Relaxed point defects in SrZnCoP2O8 (P-1)

Each is one defect in a periodic cell, named by the atoms that it adds and removes. Nearby atoms may have rearranged, and its site needn't be the most stable one. Unless it was free, the lattice is the bulk crystal's, which may come from another functional.

One O vacancy (Co8O63P16Sr8Zn8), relaxed in r2SCAN+U:
103
Lattice="-3.5117 3.5486 -8.3946 10.8852 0.006 0.024 9.296 -9.9947 -8.3669" pbc="T T T"
O 6.499 -7.063 -15.23
P 9.276 -3.961 -14.25
P 3.804 -3.881 -14.259
O 10.522 -4.908 -14.152
O 5.045 -4.83 -14.147
Zn 15.888 -6.842 -13.917
Zn 10.505 -6.913 -13.838
O 8.003 -4.695 -13.751
O 13.44 -4.631 -13.706
O 12.439 -7.244 -13.471
O 9.632 -2.802 -13.261
O 4.156 -2.697 -13.304
Co 6.324 -3.589 -13.081
Co 11.714 -3.591 -13.045
Co 7.814 -6.299 -12.214
Co 13.296 -6.049 -12.104
O 15.44 -6.882 -11.993
O 9.996 -6.961 -11.885
O 7.154 -2.431 -11.661
O 12.577 -2.423 -11.643
O 6.2 -5.044 -11.531
O 11.561 -5.005 -11.451
Zn 9.078 -2.818 -11.354
Zn 3.638 -2.706 -11.391
O 9.049 -4.829 -11.075
O 14.569 -4.748 -11.078
P 15.795 -5.726 -10.986
P 10.301 -5.756 -10.931
O 7.657 -7.165 -10.357
O 13.107 -7.107 -10.362
P 12.987 -8.631 -10.326
P 6.556 -1.88 -10.317
P 11.969 -1.875 -10.301
O 1.173 -0.356 -10.345
O 6.665 -0.357 -10.32
P 18.424 -8.681 -10.23
O 5.077 -2.306 -10.161
O 11.509 -9.052 -10.12
O 16.94 -9.09 -10.082
O 10.492 -2.307 -10.137
O 15.957 -6.173 -9.554
O 10.481 -6.151 -9.483
O 4.089 0.626 -9.433
O 9.45 0.699 -9.423
O 13.867 -9.248 -9.242
O 7.419 -2.51 -9.224
O 12.845 -2.489 -9.208
O 19.266 -9.262 -9.095
Sr 7.428 -5.074 -8.857
Sr 12.834 -5.051 -8.808
Sr 0.916 1.713 -8.798
Sr 6.483 1.698 -8.751
Sr 10.29 -8.145 -7.902
Sr 15.693 -8.137 -7.935
Sr 3.856 -1.396 -7.949
Sr 9.241 -1.341 -7.893
O 3.829 -3.947 -7.554
O 9.282 -3.921 -7.526
O 2.749 2.804 -7.512
O 12.617 -7.064 -7.289
O 7.127 -7.027 -7.305
O 0.719 -0.337 -7.3
O 6.266 -0.309 -7.252
O 5.133 2.647 -6.715
O -0.253 2.735 -6.709
O 11.616 -4.155 -6.577
O 6.159 -4.143 -6.602
P 3.682 2.193 -6.467
O 10.007 -6.079 -6.422
O 15.44 -6.079 -6.401
P 4.68 -4.563 -6.445
P 10.13 -4.552 -6.425
O 3.614 0.668 -6.433
O 9.17 0.81 -6.102
P -1.598 2.343 -5.974
P 0.942 -0.76 -5.868
O 2.188 -1.713 -5.785
P 6.418 -0.753 -5.813
O 7.64 -1.733 -5.721
Zn 7.583 -3.787 -5.342
Zn 13.028 -3.722 -5.335
O 5.133 -1.462 -5.307
O 10.577 -1.486 -5.292
O 4.079 -4.012 -5.099
O 9.534 -4.025 -5.072
O 1.334 0.418 -4.918
O 6.783 0.405 -4.835
Co 3.4 -0.391 -4.687
Co 8.852 -0.432 -4.58
Co 4.938 -2.838 -3.683
Co 10.393 -2.829 -3.671
O 7.009 -3.668 -3.441
O 12.439 -3.595 -3.45
O 4.264 0.802 -3.305
O 9.732 0.734 -3.184
O 8.664 -1.792 -3.007
O 3.216 -1.746 -3.024
Zn 6.201 0.482 -2.951
Zn 0.801 0.597 -3.036
O 6.161 -1.534 -2.569
O 11.595 -1.451 -2.574
P 7.393 -2.501 -2.471
P 12.812 -2.43 -2.478
